Relaxed surfaces of Zn2InGaO5 (P63/mmc)

Miller indices refer to the conventional cell with roughly a = 3.3 Å, c = 22.7 Å. A slab's termination, or an adsorbate's site, needn't be the most stable one. Unless it was free, the lattice is the bulk crystal's, which may come from another functional.

A (10-10) slab (6 Ga, 6 In, 30 O and 12 Zn atoms), relaxed in r2SCAN:
54
Lattice="3.2997 0 0 0 22.3723 0 0 0 21.9603" pbc="T T F"
O 0 12.154 7.197
O 0 16.779 7.171
O 0 21.404 7.197
Zn 0 14.043 7.476
Zn 0 19.515 7.476
Ga 1.65 16.779 7.948
O 1.65 3.788 8.063
O 1.65 7.398 8.063
In 1.65 11.218 8.131
O 1.65 14.718 8.111
O 1.65 18.841 8.111
In 1.65 22.341 8.131
Ga 1.65 5.593 8.357
Zn 0 3.129 8.946
Zn 0 8.057 8.946
O 0 1.134 9.009
O 0 10.052 9.009
O 0 5.593 9.282
O 1.65 16.779 9.898
O 1.65 12.243 10.043
O 1.65 21.316 10.043
Zn 1.65 14.223 10.091
Zn 1.65 19.335 10.091
Ga 0 16.779 10.817
In 0 0 10.98
O 0 3.599 10.996
O 0 7.587 10.996
In 0 11.186 10.98
O 0 14.785 10.964
O 0 18.773 10.964
Ga 0 5.593 11.143
O 1.65 1.057 11.917
Zn 1.65 3.037 11.869
Zn 1.65 8.149 11.869
O 1.65 10.13 11.917
O 1.65 5.593 12.062
O 0 16.779 12.678
O 0 12.32 12.951
Zn 0 14.316 13.014
Zn 0 19.243 13.014
O 0 21.239 12.951
Ga 1.65 16.779 13.603
In 1.65 0.032 13.829
O 1.65 3.532 13.849
O 1.65 7.654 13.849
In 1.65 11.154 13.829
O 1.65 14.974 13.897
O 1.65 18.585 13.897
Ga 1.65 5.593 14.013
Zn 0 2.857 14.484
Zn 0 8.329 14.484
O 0 0.968 14.763
O 0 5.593 14.789
O 0 10.218 14.763

A (10-10) slab with H2O added as an adsorbate (12 Ga, 2 H, 12 In, 61 O and 24 Zn atoms), relaxed in r2SCAN with the first 62 atoms held:
111
Lattice="6.5994 0 0 0 22.3723 0 0 0 21.9603" pbc="T T F"
O 0 12.154 5.947
O 3.3 12.154 5.947
O 0 16.779 5.921
O 3.3 16.779 5.921
O 0 21.404 5.947
O 3.3 21.404 5.947
Zn 0 14.043 6.226
Zn 3.3 14.043 6.226
Zn 0 19.515 6.226
Zn 3.3 19.515 6.226
Ga 1.65 16.779 6.698
Ga 4.95 16.779 6.698
O 1.65 3.788 6.813
O 4.95 3.788 6.813
O 1.65 7.398 6.813
O 4.95 7.398 6.813
In 1.65 11.218 6.881
In 4.95 11.218 6.881
O 1.65 14.718 6.861
O 4.95 14.718 6.861
O 1.65 18.841 6.861
O 4.95 18.841 6.861
In 1.65 22.341 6.881
In 4.95 22.341 6.881
Ga 1.65 5.593 7.107
Ga 4.95 5.593 7.107
Zn 0 3.129 7.696
Zn 3.3 3.129 7.696
Zn 0 8.057 7.696
Zn 3.3 8.057 7.696
O 0 1.134 7.759
O 3.3 1.134 7.759
O 0 10.052 7.759
O 3.3 10.052 7.759
O 0 5.593 8.032
O 3.3 5.593 8.032
O 1.65 16.779 8.648
O 4.95 16.779 8.648
O 1.65 12.243 8.793
O 4.95 12.243 8.793
Zn 1.65 14.223 8.841
Zn 4.95 14.223 8.841
Zn 1.65 19.335 8.841
Zn 4.95 19.335 8.841
O 1.65 21.316 8.793
O 4.95 21.316 8.793
Ga 0 16.779 9.567
Ga 3.3 16.779 9.567
In 0 0 9.73
In 3.3 0 9.73
O 0 3.599 9.746
O 3.3 3.599 9.746
O 0 7.587 9.746
O 3.3 7.587 9.746
In 0 11.186 9.73
In 3.3 11.186 9.73
O 0 14.785 9.714
O 3.3 14.785 9.714
O 0 18.773 9.714
O 3.3 18.773 9.714
Ga 0 5.593 9.893
Ga 3.3 5.593 9.893
Zn 1.653 3.046 10.624
Zn 4.946 3.048 10.625
Zn 1.646 8.143 10.622
Zn 4.953 8.181 10.621
O 1.646 10.115 10.646
O 1.653 1.059 10.66
O 4.946 1.06 10.66
O 4.956 10.155 10.695
O 1.65 5.587 10.811
O 4.95 5.58 10.81
O 3.308 16.746 11.433
O 6.585 16.757 11.432
O 0.033 12.321 11.661
O 3.273 12.33 11.683
Zn 0.032 14.286 11.72
Zn 3.259 14.305 11.728
O 3.3 21.26 11.697
O 6.598 21.252 11.736
Zn 3.301 19.279 11.763
Zn 6.594 19.26 11.765
Ga 1.647 16.783 12.349
Ga 4.947 16.781 12.355
In 1.633 0.074 12.583
In 4.966 0.076 12.583
O 1.744 3.548 12.59
O 4.855 3.546 12.592
O 1.549 7.623 12.592
O 5.048 7.622 12.588
In 1.675 11.122 12.559
O 1.65 18.585 12.624
O 4.945 18.585 12.645
In 4.931 11.223 12.657
O 1.641 14.983 12.664
O 4.95 14.959 12.684
Ga 1.648 5.601 12.758
Ga 4.95 5.6 12.755
Zn 3.298 2.733 13.242
Zn 3.301 8.139 13.245
Zn 6.594 8.491 13.212
Zn 0 3.081 13.279
O 0 1.12 13.438
O 3.299 10.072 13.407
O 6.599 5.293 13.532
O 3.3 5.864 13.532
O 3.299 0.886 13.594
O 0.022 10.319 13.589
H 4.931 13.797 13.756
O 4.866 12.887 14.203
H 5.578 12.822 14.848

A (10-10) slab with H2O added as an adsorbate (12 Ga, 2 H, 12 In, 61 O and 24 Zn atoms), relaxed in r2SCAN with the first 62 atoms held:
111
Lattice="6.5994 0 0 0 22.3723 0 0 0 21.9603" pbc="T T F"
O 0 12.154 5.947
O 3.3 12.154 5.947
O 0 16.779 5.921
O 3.3 16.779 5.921
O 0 21.404 5.947
O 3.3 21.404 5.947
Zn 0 14.043 6.226
Zn 3.3 14.043 6.226
Zn 0 19.515 6.226
Zn 3.3 19.515 6.226
Ga 1.65 16.779 6.698
Ga 4.95 16.779 6.698
O 1.65 3.788 6.813
O 4.95 3.788 6.813
O 1.65 7.398 6.813
O 4.95 7.398 6.813
In 1.65 11.218 6.881
In 4.95 11.218 6.881
O 1.65 14.718 6.861
O 4.95 14.718 6.861
O 1.65 18.841 6.861
O 4.95 18.841 6.861
In 1.65 22.341 6.881
In 4.95 22.341 6.881
Ga 1.65 5.593 7.107
Ga 4.95 5.593 7.107
Zn 0 3.129 7.696
Zn 3.3 3.129 7.696
Zn 0 8.057 7.696
Zn 3.3 8.057 7.696
O 0 1.134 7.759
O 3.3 1.134 7.759
O 0 10.052 7.759
O 3.3 10.052 7.759
O 0 5.593 8.032
O 3.3 5.593 8.032
O 1.65 16.779 8.648
O 4.95 16.779 8.648
O 1.65 12.243 8.793
O 4.95 12.243 8.793
Zn 1.65 14.223 8.841
Zn 4.95 14.223 8.841
Zn 1.65 19.335 8.841
Zn 4.95 19.335 8.841
O 1.65 21.316 8.793
O 4.95 21.316 8.793
Ga 0 16.779 9.567
Ga 3.3 16.779 9.567
In 0 0 9.73
In 3.3 0 9.73
O 0 3.599 9.746
O 3.3 3.599 9.746
O 0 7.587 9.746
O 3.3 7.587 9.746
In 0 11.186 9.73
In 3.3 11.186 9.73
O 0 14.785 9.714
O 3.3 14.785 9.714
O 0 18.773 9.714
O 3.3 18.773 9.714
Ga 0 5.593 9.893
Ga 3.3 5.593 9.893
Zn 1.636 3.036 10.646
Zn 4.963 3.037 10.645
Zn 1.652 8.146 10.617
Zn 4.948 8.144 10.619
O 1.649 1.062 10.655
O 4.95 1.062 10.656
O 1.652 10.126 10.669
O 4.947 10.125 10.669
O 1.647 5.61 10.818
O 4.952 5.614 10.819
O 0 16.77 11.427
O 3.3 16.776 11.428
O 0 12.319 11.719
O 3.3 12.314 11.695
O 0 21.254 11.681
O 3.3 21.254 11.729
Zn 0 14.328 11.768
Zn 3.3 14.316 11.766
Zn 0 19.268 11.764
Zn 3.3 19.256 11.77
Ga 1.65 16.784 12.351
Ga 4.95 16.784 12.351
In 1.659 0.069 12.576
In 4.943 0.069 12.578
O 1.552 3.556 12.604
O 5.052 3.562 12.599
O 1.708 7.632 12.602
O 4.891 7.631 12.606
In 1.639 11.151 12.578
In 4.96 11.15 12.578
O 1.648 18.588 12.642
O 4.952 18.588 12.642
Ga 1.653 5.576 12.75
O 1.652 14.976 12.651
O 4.948 14.976 12.651
Ga 4.944 5.578 12.755
Zn 3.305 3.033 13.222
Zn 3.298 8.431 13.216
Zn 0 8.211 13.255
O 3.301 1.101 13.438
Zn 6.596 2.773 13.494
O 0 10.133 13.463
O 0.003 0.874 13.584
O 3.297 5.385 13.551
O 0.001 5.827 13.602
O 3.299 10.281 13.56
H 6.579 4.77 14.766
O 6.494 3.869 15.237
H 0.604 3.795 15.881

A (10-10) slab with H2O added as an adsorbate (12 Ga, 2 H, 12 In, 61 O and 24 Zn atoms), relaxed in r2SCAN with the first 62 atoms held:
111
Lattice="6.5994 0 0 0 22.3723 0 0 0 21.9603" pbc="T T F"
O 0 12.154 5.947
O 3.3 12.154 5.947
O 0 16.779 5.921
O 3.3 16.779 5.921
O 0 21.404 5.947
O 3.3 21.404 5.947
Zn 0 14.043 6.226
Zn 3.3 14.043 6.226
Zn 0 19.515 6.226
Zn 3.3 19.515 6.226
Ga 1.65 16.779 6.698
Ga 4.95 16.779 6.698
O 1.65 3.788 6.813
O 4.95 3.788 6.813
O 1.65 7.398 6.813
O 4.95 7.398 6.813
In 1.65 11.218 6.881
In 4.95 11.218 6.881
O 1.65 14.718 6.861
O 4.95 14.718 6.861
O 1.65 18.841 6.861
O 4.95 18.841 6.861
In 1.65 22.341 6.881
In 4.95 22.341 6.881
Ga 1.65 5.593 7.107
Ga 4.95 5.593 7.107
Zn 0 3.129 7.696
Zn 3.3 3.129 7.696
Zn 0 8.057 7.696
Zn 3.3 8.057 7.696
O 0 1.134 7.759
O 3.3 1.134 7.759
O 0 10.052 7.759
O 3.3 10.052 7.759
O 0 5.593 8.032
O 3.3 5.593 8.032
O 1.65 16.779 8.648
O 4.95 16.779 8.648
O 1.65 12.243 8.793
O 4.95 12.243 8.793
Zn 1.65 14.223 8.841
Zn 4.95 14.223 8.841
Zn 1.65 19.335 8.841
Zn 4.95 19.335 8.841
O 1.65 21.316 8.793
O 4.95 21.316 8.793
Ga 0 16.779 9.567
Ga 3.3 16.779 9.567
In 0 0 9.73
In 3.3 0 9.73
O 0 3.599 9.746
O 3.3 3.599 9.746
O 0 7.587 9.746
O 3.3 7.587 9.746
In 0 11.186 9.73
In 3.3 11.186 9.73
O 0 14.785 9.714
O 3.3 14.785 9.714
O 0 18.773 9.714
O 3.3 18.773 9.714
Ga 0 5.593 9.893
Ga 3.3 5.593 9.893
Zn 1.654 3.041 10.621
Zn 4.946 3.041 10.621
Zn 1.646 8.145 10.621
Zn 4.953 8.145 10.621
O 1.653 1.064 10.662
O 4.947 1.064 10.662
O 1.647 10.122 10.662
O 4.953 10.122 10.662
O 1.65 5.593 10.814
O 4.95 5.593 10.814
O 6.599 16.784 11.411
O 3.299 16.774 11.451
O 0 12.298 11.688
O 3.3 12.308 11.723
Zn 0 14.3 11.744
Zn 6.599 19.241 11.747
O -0.001 21.252 11.723
O 3.299 21.26 11.687
Zn 3.3 14.331 11.76
Zn 3.299 19.247 11.757
Ga 1.618 16.78 12.39
Ga 4.978 16.78 12.388
In 1.635 0.053 12.574
In 4.964 0.053 12.574
O 1.743 3.553 12.596
O 4.856 3.553 12.596
O 1.556 7.633 12.596
O 5.043 7.633 12.596
In 1.666 11.133 12.574
In 4.932 11.133 12.574
O 1.647 14.951 12.643
O 4.953 14.952 12.645
O 1.652 18.608 12.641
O 4.946 18.608 12.644
Ga 1.65 5.593 12.76
Ga 4.95 5.593 12.76
Zn 3.3 2.717 13.231
Zn 0 8.47 13.231
Zn 0 3.054 13.261
Zn 3.3 8.13 13.261
O 0 1.103 13.438
O 3.299 10.081 13.439
O 0 5.316 13.536
O 3.3 5.872 13.535
O 3.299 0.877 13.593
O 0 10.311 13.592
O 0.015 16.768 14.182
H 0.01 15.958 14.704
H 0.015 17.537 14.761

A (10-10) slab with H2O added as an adsorbate (12 Ga, 2 H, 12 In, 61 O and 24 Zn atoms), relaxed in r2SCAN with the first 62 atoms held:
111
Lattice="6.5994 0 0 0 22.3723 0 0 0 21.9603" pbc="T T F"
O 0 12.154 5.947
O 3.3 12.154 5.947
O 0 16.779 5.921
O 3.3 16.779 5.921
O 0 21.404 5.947
O 3.3 21.404 5.947
Zn 0 14.043 6.226
Zn 3.3 14.043 6.226
Zn 0 19.515 6.226
Zn 3.3 19.515 6.226
Ga 1.65 16.779 6.698
Ga 4.95 16.779 6.698
O 1.65 3.788 6.813
O 4.95 3.788 6.813
O 1.65 7.398 6.813
O 4.95 7.398 6.813
In 1.65 11.218 6.881
In 4.95 11.218 6.881
O 1.65 14.718 6.861
O 4.95 14.718 6.861
O 1.65 18.841 6.861
O 4.95 18.841 6.861
In 1.65 22.341 6.881
In 4.95 22.341 6.881
Ga 1.65 5.593 7.107
Ga 4.95 5.593 7.107
Zn 0 3.129 7.696
Zn 3.3 3.129 7.696
Zn 0 8.057 7.696
Zn 3.3 8.057 7.696
O 0 1.134 7.759
O 3.3 1.134 7.759
O 0 10.052 7.759
O 3.3 10.052 7.759
O 0 5.593 8.032
O 3.3 5.593 8.032
O 1.65 16.779 8.648
O 4.95 16.779 8.648
O 1.65 12.243 8.793
O 4.95 12.243 8.793
Zn 1.65 14.223 8.841
Zn 4.95 14.223 8.841
Zn 1.65 19.335 8.841
Zn 4.95 19.335 8.841
O 1.65 21.316 8.793
O 4.95 21.316 8.793
Ga 0 16.779 9.567
Ga 3.3 16.779 9.567
In 0 0 9.73
In 3.3 0 9.73
O 0 3.599 9.746
O 3.3 3.599 9.746
O 0 7.587 9.746
O 3.3 7.587 9.746
In 0 11.186 9.73
In 3.3 11.186 9.73
O 0 14.785 9.714
O 3.3 14.785 9.714
O 0 18.773 9.714
O 3.3 18.773 9.714
Ga 0 5.593 9.893
Ga 3.3 5.593 9.893
Zn 1.653 3.023 10.621
Zn 4.946 3.046 10.618
Zn 1.646 8.145 10.621
Zn 4.953 8.146 10.621
O 1.654 1.045 10.69
O 4.947 1.069 10.656
O 1.646 10.125 10.663
O 4.953 10.126 10.664
O 1.65 5.598 10.812
O 4.95 5.598 10.81
O 3.304 16.771 11.427
O 6.598 16.778 11.427
O 0 12.303 11.693
O 3.299 12.311 11.731
O 3.319 21.247 11.687
O 6.582 21.251 11.715
Zn 0.001 14.299 11.766
Zn 3.3 14.317 11.769
Zn 6.596 19.245 11.775
Zn 3.307 19.253 11.764
Ga 1.65 16.778 12.345
Ga 4.951 16.774 12.353
In 4.97 0.069 12.564
O 1.741 3.559 12.588
O 4.848 3.565 12.584
O 1.552 7.634 12.594
O 5.043 7.634 12.593
In 1.666 11.13 12.581
In 4.933 11.131 12.581
O 1.648 14.972 12.645
O 4.953 14.968 12.649
O 1.655 18.584 12.631
In 1.646 22.348 12.61
O 4.948 18.58 12.652
Ga 1.648 5.595 12.756
Ga 4.946 5.596 12.757
Zn 3.294 2.715 13.211
Zn 6.597 8.469 13.232
Zn 6.592 3.075 13.263
Zn 3.297 8.122 13.27
O 3.299 10.074 13.433
O 6.584 1.13 13.469
O 6.597 5.309 13.534
O 3.297 5.883 13.535
O 3.321 0.885 13.599
O 6.598 10.309 13.591
O 1.25 21.547 14.774
H 0.653 22.327 14.829
H 2.056 21.812 15.236

A (10-10) slab with NH3 added as an adsorbate (12 Ga, 3 H, 12 In, 1 N, 60 O and 24 Zn atoms), relaxed in r2SCAN with the first 62 atoms held:
112
Lattice="6.5994 0 0 0 22.3723 0 0 0 21.9603" pbc="T T F"
O 0 12.154 5.947
O 3.3 12.154 5.947
O 0 16.779 5.921
O 3.3 16.779 5.921
O 0 21.404 5.947
O 3.3 21.404 5.947
Zn 0 14.043 6.226
Zn 3.3 14.043 6.226
Zn 0 19.515 6.226
Zn 3.3 19.515 6.226
Ga 1.65 16.779 6.698
Ga 4.95 16.779 6.698
O 1.65 3.788 6.813
O 4.95 3.788 6.813
O 1.65 7.398 6.813
O 4.95 7.398 6.813
In 1.65 11.218 6.881
In 4.95 11.218 6.881
O 1.65 14.718 6.861
O 4.95 14.718 6.861
O 1.65 18.841 6.861
O 4.95 18.841 6.861
In 1.65 22.341 6.881
In 4.95 22.341 6.881
Ga 1.65 5.593 7.107
Ga 4.95 5.593 7.107
Zn 0 3.129 7.696
Zn 3.3 3.129 7.696
Zn 0 8.057 7.696
Zn 3.3 8.057 7.696
O 0 1.134 7.759
O 3.3 1.134 7.759
O 0 10.052 7.759
O 3.3 10.052 7.759
O 0 5.593 8.032
O 3.3 5.593 8.032
O 1.65 16.779 8.648
O 4.95 16.779 8.648
O 1.65 12.243 8.793
O 4.95 12.243 8.793
Zn 1.65 14.223 8.841
Zn 4.95 14.223 8.841
Zn 1.65 19.335 8.841
Zn 4.95 19.335 8.841
O 1.65 21.316 8.793
O 4.95 21.316 8.793
Ga 0 16.779 9.567
Ga 3.3 16.779 9.567
In 0 0 9.73
In 3.3 0 9.73
O 0 3.599 9.746
O 3.3 3.599 9.746
O 0 7.587 9.746
O 3.3 7.587 9.746
In 0 11.186 9.73
In 3.3 11.186 9.73
O 0 14.785 9.714
O 3.3 14.785 9.714
O 0 18.773 9.714
O 3.3 18.773 9.714
Ga 0 5.593 9.893
Ga 3.3 5.593 9.893
Zn 1.653 3.047 10.623
Zn 4.946 3.045 10.622
Zn 4.953 8.136 10.621
Zn 1.646 8.181 10.622
O 4.953 10.108 10.636
O 1.653 1.06 10.661
O 4.947 1.059 10.661
O 1.644 10.156 10.704
O 1.65 5.578 10.81
O 4.95 5.583 10.809
O 0.003 16.766 11.43
O 3.297 16.758 11.43
O 3.336 12.325 11.688
O 6.567 12.318 11.672
Zn 3.324 14.306 11.734
Zn 6.576 14.29 11.735
O 0 21.251 11.735
O 3.299 21.259 11.697
Zn 0 19.257 11.765
Zn 3.3 19.275 11.762
Ga 1.65 16.786 12.345
Ga 4.949 16.783 12.353
In 4.928 11.103 12.545
In 1.633 0.072 12.583
In 4.966 0.071 12.583
O 1.744 3.543 12.592
O 4.857 3.544 12.59
O 1.557 7.616 12.587
O 5.045 7.612 12.587
O 1.653 18.588 12.641
O 4.947 18.587 12.637
In 1.666 11.221 12.671
O 1.649 14.975 12.671
O 4.951 14.981 12.675
Ga 1.651 5.594 12.756
Ga 4.949 5.593 12.759
Zn 3.301 2.729 13.239
Zn 3.301 8.136 13.249
Zn 0.004 8.468 13.209
Zn 0 3.075 13.278
O 0 1.116 13.441
O 3.309 10.067 13.43
O 0.001 5.292 13.533
O 3.299 5.853 13.538
O 3.3 0.883 13.596
O 6.564 10.291 13.587
H 1.668 13.704 13.98
N 1.699 12.751 14.38
H 0.885 12.6 14.965
H 2.519 12.66 14.967

A (10-10) slab with NH3 added as an adsorbate (12 Ga, 3 H, 12 In, 1 N, 60 O and 24 Zn atoms), relaxed in r2SCAN with the first 62 atoms held:
112
Lattice="6.5994 0 0 0 22.3723 0 0 0 21.9603" pbc="T T F"
O 0 12.154 5.947
O 3.3 12.154 5.947
O 0 16.779 5.921
O 3.3 16.779 5.921
O 0 21.404 5.947
O 3.3 21.404 5.947
Zn 0 14.043 6.226
Zn 3.3 14.043 6.226
Zn 0 19.515 6.226
Zn 3.3 19.515 6.226
Ga 1.65 16.779 6.698
Ga 4.95 16.779 6.698
O 1.65 3.788 6.813
O 4.95 3.788 6.813
O 1.65 7.398 6.813
O 4.95 7.398 6.813
In 1.65 11.218 6.881
In 4.95 11.218 6.881
O 1.65 14.718 6.861
O 4.95 14.718 6.861
O 1.65 18.841 6.861
O 4.95 18.841 6.861
In 1.65 22.341 6.881
In 4.95 22.341 6.881
Ga 1.65 5.593 7.107
Ga 4.95 5.593 7.107
Zn 0 3.129 7.696
Zn 3.3 3.129 7.696
Zn 0 8.057 7.696
Zn 3.3 8.057 7.696
O 0 1.134 7.759
O 3.3 1.134 7.759
O 0 10.052 7.759
O 3.3 10.052 7.759
O 0 5.593 8.032
O 3.3 5.593 8.032
O 1.65 16.779 8.648
O 4.95 16.779 8.648
O 1.65 12.243 8.793
O 4.95 12.243 8.793
Zn 1.65 14.223 8.841
Zn 4.95 14.223 8.841
Zn 1.65 19.335 8.841
Zn 4.95 19.335 8.841
O 1.65 21.316 8.793
O 4.95 21.316 8.793
Ga 0 16.779 9.567
Ga 3.3 16.779 9.567
In 0 0 9.73
In 3.3 0 9.73
O 0 3.599 9.746
O 3.3 3.599 9.746
O 0 7.587 9.746
O 3.3 7.587 9.746
In 0 11.186 9.73
In 3.3 11.186 9.73
O 0 14.785 9.714
O 3.3 14.785 9.714
O 0 18.773 9.714
O 3.3 18.773 9.714
Ga 0 5.593 9.893
Ga 3.3 5.593 9.893
Zn 1.65 3.038 10.616
Zn 4.95 3.041 10.617
Zn 1.65 8.148 10.617
Zn 4.95 8.145 10.617
O 1.65 1.06 10.667
O 4.95 1.066 10.662
O 1.65 10.126 10.667
O 4.95 10.12 10.662
O 1.65 5.593 10.814
O 4.95 5.593 10.815
O 3.247 16.778 11.45
O 6.585 16.78 11.43
O 3.312 12.306 11.695
O 6.592 12.305 11.696
Zn 0 14.308 11.74
Zn 3.304 19.247 11.749
Zn 0 19.251 11.738
O 3.313 21.254 11.695
O 6.591 21.254 11.695
Zn 3.302 14.315 11.75
Ga 4.914 16.779 12.299
Ga 1.574 16.781 12.487
In 1.652 0.029 12.572
In 4.95 0.048 12.572
O 1.65 3.532 12.6
O 4.95 3.53 12.602
O 1.65 7.654 12.599
O 4.95 7.657 12.603
In 4.95 11.14 12.572
In 1.652 11.158 12.572
O 1.657 14.909 12.588
O 1.658 18.653 12.584
O 4.956 14.978 12.673
O 4.957 18.579 12.674
Ga 1.65 5.593 12.763
Ga 4.95 5.593 12.765
Zn 0.002 2.851 13.233
Zn 3.299 2.854 13.234
Zn 0.002 8.333 13.234
Zn 3.298 8.332 13.234
O 0.005 0.965 13.523
O 3.297 0.967 13.523
O 0.001 5.594 13.543
O 3.3 5.594 13.542
O 0.005 10.221 13.522
O 3.297 10.219 13.523
N 0.684 16.795 14.44
H 0.111 17.63 14.529
H 0.12 15.958 14.556
H 1.383 16.812 15.172

A (10-10) slab with NH3 added as an adsorbate (12 Ga, 3 H, 12 In, 1 N, 60 O and 24 Zn atoms), relaxed in r2SCAN with the first 62 atoms held:
112
Lattice="6.5994 0 0 0 22.3723 0 0 0 21.9603" pbc="T T F"
O 0 12.154 5.947
O 3.3 12.154 5.947
O 0 16.779 5.921
O 3.3 16.779 5.921
O 0 21.404 5.947
O 3.3 21.404 5.947
Zn 0 14.043 6.226
Zn 3.3 14.043 6.226
Zn 0 19.515 6.226
Zn 3.3 19.515 6.226
Ga 1.65 16.779 6.698
Ga 4.95 16.779 6.698
O 1.65 3.788 6.813
O 4.95 3.788 6.813
O 1.65 7.398 6.813
O 4.95 7.398 6.813
In 1.65 11.218 6.881
In 4.95 11.218 6.881
O 1.65 14.718 6.861
O 4.95 14.718 6.861
O 1.65 18.841 6.861
O 4.95 18.841 6.861
In 1.65 22.341 6.881
In 4.95 22.341 6.881
Ga 1.65 5.593 7.107
Ga 4.95 5.593 7.107
Zn 0 3.129 7.696
Zn 3.3 3.129 7.696
Zn 0 8.057 7.696
Zn 3.3 8.057 7.696
O 0 1.134 7.759
O 3.3 1.134 7.759
O 0 10.052 7.759
O 3.3 10.052 7.759
O 0 5.593 8.032
O 3.3 5.593 8.032
O 1.65 16.779 8.648
O 4.95 16.779 8.648
O 1.65 12.243 8.793
O 4.95 12.243 8.793
Zn 1.65 14.223 8.841
Zn 4.95 14.223 8.841
Zn 1.65 19.335 8.841
Zn 4.95 19.335 8.841
O 1.65 21.316 8.793
O 4.95 21.316 8.793
Ga 0 16.779 9.567
Ga 3.3 16.779 9.567
In 0 0 9.73
In 3.3 0 9.73
O 0 3.599 9.746
O 3.3 3.599 9.746
O 0 7.587 9.746
O 3.3 7.587 9.746
In 0 11.186 9.73
In 3.3 11.186 9.73
O 0 14.785 9.714
O 3.3 14.785 9.714
O 0 18.773 9.714
O 3.3 18.773 9.714
Ga 0 5.593 9.893
Ga 3.3 5.593 9.893
Zn 1.633 3.042 10.648
Zn 4.966 3.042 10.648
Zn 1.653 8.146 10.617
Zn 4.947 8.146 10.618
O 1.65 1.065 10.654
O 4.949 1.065 10.655
O 1.653 10.127 10.667
O 4.947 10.126 10.667
O 1.648 5.603 10.818
O 4.951 5.602 10.818
O 0 16.771 11.427
O 3.299 16.778 11.427
O 0 12.316 11.728
O 3.3 12.309 11.696
O 0 21.256 11.679
O 3.299 21.259 11.735
Zn 0 14.325 11.769
Zn 3.3 14.309 11.767
Zn 0 19.27 11.763
Zn 3.299 19.258 11.77
Ga 1.65 16.784 12.349
Ga 4.949 16.784 12.349
In 1.655 0.079 12.575
In 4.943 0.077 12.574
O 1.537 3.558 12.608
O 5.062 3.559 12.61
O 1.729 7.632 12.593
O 4.871 7.632 12.592
In 1.636 11.139 12.58
In 4.963 11.139 12.58
O 1.648 18.589 12.642
O 4.952 18.589 12.642
O 1.652 14.976 12.651
O 4.947 14.976 12.651
Ga 1.651 5.581 12.754
Ga 4.95 5.579 12.755
Zn 3.3 3.043 13.191
Zn 3.3 8.451 13.216
Zn 0 8.16 13.257
O 3.299 1.11 13.445
O 0 10.099 13.45
Zn 0 2.792 13.549
O 6.598 0.874 13.585
O 3.3 5.359 13.562
O 0.001 5.878 13.581
O 3.3 10.294 13.579
H 0.002 4.688 15.089
N 0.008 3.707 15.402
H 0.833 3.544 15.966
H 5.799 3.534 15.986

A (10-10) slab (12 Ga, 12 In, 60 O and 24 Zn atoms), relaxed in r2SCAN with the first 62 atoms held:
108
Lattice="6.5994 0 0 0 22.3723 0 0 0 21.9603" pbc="T T F"
O 0 12.154 5.947
O 3.3 12.154 5.947
O 0 16.779 5.921
O 3.3 16.779 5.921
O 0 21.404 5.947
O 3.3 21.404 5.947
Zn 0 14.043 6.226
Zn 3.3 14.043 6.226
Zn 0 19.515 6.226
Zn 3.3 19.515 6.226
Ga 1.65 16.779 6.698
Ga 4.95 16.779 6.698
O 1.65 3.788 6.813
O 4.95 3.788 6.813
O 1.65 7.398 6.813
O 4.95 7.398 6.813
In 1.65 11.218 6.881
In 4.95 11.218 6.881
O 1.65 14.718 6.861
O 4.95 14.718 6.861
O 1.65 18.841 6.861
O 4.95 18.841 6.861
In 1.65 22.341 6.881
In 4.95 22.341 6.881
Ga 1.65 5.593 7.107
Ga 4.95 5.593 7.107
Zn 0 3.129 7.696
Zn 3.3 3.129 7.696
Zn 0 8.057 7.696
Zn 3.3 8.057 7.696
O 0 1.134 7.759
O 3.3 1.134 7.759
O 0 10.052 7.759
O 3.3 10.052 7.759
O 0 5.593 8.032
O 3.3 5.593 8.032
O 1.65 16.779 8.648
O 4.95 16.779 8.648
O 1.65 12.243 8.793
O 4.95 12.243 8.793
Zn 1.65 14.223 8.841
Zn 4.95 14.223 8.841
Zn 1.65 19.335 8.841
Zn 4.95 19.335 8.841
O 1.65 21.316 8.793
O 4.95 21.316 8.793
Ga 0 16.779 9.567
Ga 3.3 16.779 9.567
In 0 0 9.73
In 3.3 0 9.73
O 0 3.599 9.746
O 3.3 3.599 9.746
O 0 7.587 9.746
O 3.3 7.587 9.746
In 0 11.186 9.73
In 3.3 11.186 9.73
O 0 14.785 9.714
O 3.3 14.785 9.714
O 0 18.773 9.714
O 3.3 18.773 9.714
Ga 0 5.593 9.893
Ga 3.3 5.593 9.893
Zn 1.653 3.04 10.622
Zn 4.946 3.04 10.622
Zn 1.646 8.145 10.624
Zn 4.953 8.146 10.623
O 1.653 1.06 10.663
O 4.946 1.06 10.663
O 1.647 10.125 10.663
O 4.953 10.125 10.662
O 1.65 5.594 10.813
O 4.95 5.593 10.813
O 0 16.785 11.428
O 3.3 16.776 11.428
O 0 12.302 11.693
O 3.299 12.31 11.73
O 0 21.247 11.731
O 3.3 21.254 11.693
Zn 0 14.296 11.767
Zn 3.3 14.315 11.77
Zn 0 19.241 11.77
Zn 3.3 19.259 11.767
Ga 1.65 16.779 12.35
Ga 4.949 16.779 12.35
In 1.634 0.055 12.581
In 4.966 0.056 12.581
O 1.744 3.553 12.593
O 4.855 3.553 12.593
O 1.555 7.63 12.595
O 5.044 7.63 12.594
In 1.666 11.127 12.581
In 4.933 11.128 12.581
O 1.647 14.972 12.643
O 4.952 14.971 12.643
O 1.653 18.585 12.645
O 4.947 18.586 12.645
Ga 1.65 5.59 12.758
Ga 4.949 5.591 12.758
Zn 3.3 2.721 13.234
Zn 0 8.463 13.235
Zn 0 3.063 13.272
Zn 3.3 8.122 13.27
O 0 1.112 13.432
O 3.3 10.072 13.431
O 0 5.307 13.532
O 3.3 5.873 13.533
O 3.3 0.88 13.589
O 6.599 10.304 13.588
